Relaxed surfaces of AlFe2Co3 (P-3m1)

Miller indices refer to the conventional cell with roughly a = 4.0 Å, c = 4.9 Å. A slab's termination, or an adsorbate's site, needn't be the most stable one. Unless it was free, the lattice is the bulk crystal's, which may come from another functional.

A (10-12) slab (5 Al, 15 Co and 10 Fe atoms, net moment 51.5 μB), relaxed in r2SCAN:
30
Lattice="4.0023 0 0 0 8.5049 0 0 0 22.246" pbc="T T F"
Al 0 2.861 7.035
Co 2.001 1.427 7.118
Fe 0 5.685 7.137
Co 2.001 7.097 7.13
Fe 0 0.04 7.194
Co 2.001 4.316 7.179
Al 2.001 0.03 9.124
Co 0 1.477 9.149
Fe 2.001 2.847 9.078
Co 0 4.276 9.108
Fe 2.001 5.716 9.125
Co 0 7.095 9.085
Fe 0 0.022 11.107
Co 2.001 1.457 11.123
Fe 0 2.892 11.139
Co 2.001 4.27 11.087
Al 0 5.709 11.123
Co 2.001 7.148 11.159
Co 0 1.436 13.097
Al 2.001 2.883 13.122
Fe 2.001 5.702 13.121
Co 0 7.142 13.138
Fe 2.001 0.066 13.168
Co 0 4.323 13.161
Co 2.001 1.486 15.128
Fe 0 2.873 15.052
Co 2.001 4.321 15.116
Fe 0 5.733 15.109
Co 2.001 7.102 15.067
Al 0 0.052 15.211

A (10-12) slab with C added as an adsorbate (10 Al, 1 C, 30 Co and 20 Fe atoms, net moment 100.8 μB), relaxed in r2SCAN with the first 36 atoms held:
61
Lattice="8.0046 0 0 0 8.5049 0 0 0 22.246" pbc="T T F"
Al 0 2.861 5.785
Al 4.002 2.861 5.785
Fe 0 0.04 5.944
Fe 4.002 0.04 5.944
Co 2.001 1.427 5.868
Co 6.003 1.427 5.868
Co 2.001 4.316 5.929
Co 6.003 4.316 5.929
Fe 0 5.685 5.887
Fe 4.002 5.685 5.887
Co 2.001 7.097 5.88
Co 6.003 7.097 5.88
Fe 2.001 2.847 7.828
Fe 6.003 2.847 7.828
Co 0 7.095 7.835
Co 4.002 7.095 7.835
Al 2.001 0.03 7.874
Al 6.003 0.03 7.874
Co 0 1.477 7.899
Co 4.002 1.477 7.899
Co 0 4.276 7.858
Co 4.002 4.276 7.858
Fe 2.001 5.716 7.875
Fe 6.003 5.716 7.875
Co 2.001 4.27 9.837
Co 6.003 4.27 9.837
Fe 0 0.022 9.857
Fe 4.002 0.022 9.857
Co 2.001 1.457 9.873
Co 6.003 1.457 9.873
Fe 0 2.892 9.889
Fe 4.002 2.892 9.889
Al 0 5.709 9.873
Al 4.002 5.709 9.873
Co 2.001 7.148 9.909
Co 6.003 7.148 9.909
Fe 2.001 5.732 11.822
Fe 2.001 0.037 11.859
Fe 6.003 0.072 11.919
Co 0.006 1.432 11.867
Co 3.996 1.432 11.867
Al 2.001 2.867 11.92
Al 6.003 2.886 11.872
Co 0.014 4.325 11.929
Co 3.988 4.325 11.929
Fe 6.003 5.693 11.865
Co 4.01 7.141 11.881
Co 7.997 7.141 11.881
Co 2.001 4.541 13.823
Co 2.001 7.138 13.754
Co 6.003 7.096 13.796
Co 2.001 1.19 13.872
Co 6.003 1.529 13.861
Fe 0.01 2.892 13.877
Fe 3.992 2.892 13.877
Co 6.003 4.304 13.852
Fe 4.025 5.759 13.874
Fe 7.982 5.759 13.874
Al 4.071 0.038 13.984
Al 7.936 0.038 13.984
C 2.001 2.872 14.34

A (10-12) slab with CH3 added as an adsorbate (10 Al, 1 C, 30 Co, 20 Fe and 3 H atoms, net moment 102.2 μB), relaxed in r2SCAN with the first 36 atoms held:
64
Lattice="8.0046 0 0 0 8.5049 0 0 0 22.246" pbc="T T F"
Al 0 2.861 5.785
Al 4.002 2.861 5.785
Fe 0 0.04 5.944
Fe 4.002 0.04 5.944
Co 2.001 1.427 5.868
Co 6.003 1.427 5.868
Co 2.001 4.316 5.929
Co 6.003 4.316 5.929
Fe 0 5.685 5.887
Fe 4.002 5.685 5.887
Co 2.001 7.097 5.88
Co 6.003 7.097 5.88
Fe 2.001 2.847 7.828
Fe 6.003 2.847 7.828
Co 0 7.095 7.835
Co 4.002 7.095 7.835
Al 2.001 0.03 7.874
Al 6.003 0.03 7.874
Co 0 1.477 7.899
Co 4.002 1.477 7.899
Co 0 4.276 7.858
Co 4.002 4.276 7.858
Fe 2.001 5.716 7.875
Fe 6.003 5.716 7.875
Co 2.001 4.27 9.837
Co 6.003 4.27 9.837
Fe 0 0.022 9.857
Fe 4.002 0.022 9.857
Co 2.001 1.457 9.873
Co 6.003 1.457 9.873
Fe 0 2.892 9.889
Fe 4.002 2.892 9.889
Al 0 5.709 9.873
Al 4.002 5.709 9.873
Co 2.001 7.148 9.909
Co 6.003 7.148 9.909
Co 0.003 1.44 11.85
Co 4.002 1.439 11.849
Fe 2.001 0.073 11.928
Fe 6.003 0.062 11.906
Al 2.004 2.882 11.871
Al 5.989 2.881 11.865
Co 0.003 4.321 11.909
Co 4.001 4.323 11.909
Fe 2.001 5.697 11.87
Fe 6.003 5.708 11.86
Co 0.006 7.141 11.884
Co 3.998 7.139 11.888
Co 6.007 1.471 13.841
Fe 7.943 2.878 13.803
Co 6.005 4.336 13.823
Co 1.995 7.093 13.817
Co 6.007 7.113 13.807
Al 3.982 0.061 13.947
Co 1.993 1.536 13.888
Fe 4.018 2.898 13.866
Co 2.005 4.296 13.884
Fe 4.017 5.724 13.858
Fe 8.002 5.733 13.852
Al 0.02 0.062 13.952
C 2.544 2.921 15.455
H 1.96 2.008 15.76
H 1.944 3.773 15.847
H 3.454 2.903 16.073

A (10-12) slab with CH3 added as an adsorbate (10 Al, 1 C, 30 Co, 20 Fe and 3 H atoms, net moment 103 μB), relaxed in r2SCAN with the first 36 atoms held:
64
Lattice="8.0046 0 0 0 8.5049 0 0 0 22.246" pbc="T T F"
Al 0 2.861 5.785
Al 4.002 2.861 5.785
Fe 0 0.04 5.944
Fe 4.002 0.04 5.944
Co 2.001 1.427 5.868
Co 6.003 1.427 5.868
Co 2.001 4.316 5.929
Co 6.003 4.316 5.929
Fe 0 5.685 5.887
Fe 4.002 5.685 5.887
Co 2.001 7.097 5.88
Co 6.003 7.097 5.88
Fe 2.001 2.847 7.828
Fe 6.003 2.847 7.828
Co 0 7.095 7.835
Co 4.002 7.095 7.835
Al 2.001 0.03 7.874
Al 6.003 0.03 7.874
Co 0 1.477 7.899
Co 4.002 1.477 7.899
Co 0 4.276 7.858
Co 4.002 4.276 7.858
Fe 2.001 5.716 7.875
Fe 6.003 5.716 7.875
Co 2.001 4.27 9.837
Co 6.003 4.27 9.837
Fe 0 0.022 9.857
Fe 4.002 0.022 9.857
Co 2.001 1.457 9.873
Co 6.003 1.457 9.873
Fe 0 2.892 9.889
Fe 4.002 2.892 9.889
Al 0 5.709 9.873
Al 4.002 5.709 9.873
Co 2.001 7.148 9.909
Co 6.003 7.148 9.909
Co 4.002 1.434 11.84
Fe 1.998 0.064 11.912
Fe 6.002 0.064 11.902
Co 0 1.448 11.863
Al 1.996 2.885 11.871
Al 6.003 2.887 11.873
Co 4.008 4.321 11.914
Co 8.002 4.325 11.923
Fe 1.997 5.701 11.866
Fe 6 5.701 11.863
Co -0.001 7.133 11.897
Co 4 7.143 11.88
Co 5.987 1.459 13.849
Fe 3.998 2.857 13.79
Fe 7.979 2.852 13.837
Fe 4 5.743 13.844
Co 1.993 7.095 13.809
Co 5.992 7.117 13.797
Co 1.988 1.489 13.866
Co 2.066 4.319 13.871
Co 6.02 4.317 13.896
Fe 7.981 5.745 13.883
Al 3.984 0.048 13.955
Al 8.003 0.046 13.962
C 7.413 4.263 15.518
H 7.988 3.383 15.878
H 0.002 5.125 15.894
H 6.492 4.268 16.112

A (10-12) slab (10 Al, 30 Co and 20 Fe atoms, net moment 103 μB), relaxed in r2SCAN with the first 36 atoms held:
60
Lattice="8.0046 0 0 0 8.5049 0 0 0 22.246" pbc="T T F"
Al 0 2.861 5.785
Al 4.002 2.861 5.785
Fe 0 0.04 5.944
Fe 4.002 0.04 5.944
Co 2.001 1.427 5.868
Co 6.003 1.427 5.868
Co 2.001 4.316 5.929
Co 6.003 4.316 5.929
Fe 0 5.685 5.887
Fe 4.002 5.685 5.887
Co 2.001 7.097 5.88
Co 6.003 7.097 5.88
Fe 2.001 2.847 7.828
Fe 6.003 2.847 7.828
Co 0 7.095 7.835
Co 4.002 7.095 7.835
Al 2.001 0.03 7.874
Al 6.003 0.03 7.874
Co 0 1.477 7.899
Co 4.002 1.477 7.899
Co 0 4.276 7.858
Co 4.002 4.276 7.858
Fe 2.001 5.716 7.875
Fe 6.003 5.716 7.875
Co 2.001 4.27 9.837
Co 6.003 4.27 9.837
Fe 0 0.022 9.857
Fe 4.002 0.022 9.857
Co 2.001 1.457 9.873
Co 6.003 1.457 9.873
Fe 0 2.892 9.889
Fe 4.002 2.892 9.889
Al 0 5.709 9.873
Al 4.002 5.709 9.873
Co 2.001 7.148 9.909
Co 6.003 7.148 9.909
Co -0.001 1.437 11.846
Co 4.001 1.438 11.847
Fe 2 0.066 11.916
Fe 6.003 0.066 11.915
Al 2 2.883 11.871
Al 6.003 2.882 11.87
Co 4.001 4.323 11.911
Co 8.004 4.323 11.91
Fe 2 5.703 11.87
Fe 6.003 5.703 11.868
Co -0.001 7.143 11.887
Co 4.002 7.143 11.888
Fe 4 2.875 13.802
Fe 8.001 2.874 13.801
Co 1.999 7.101 13.814
Co 6.002 7.104 13.815
Co 2 1.49 13.878
Co 6.004 1.487 13.879
Co 2.001 4.322 13.868
Co 6.004 4.322 13.865
Fe 4.001 5.734 13.857
Fe 8.003 5.734 13.856
Al 0.001 0.053 13.96
Al 3.999 0.053 13.958
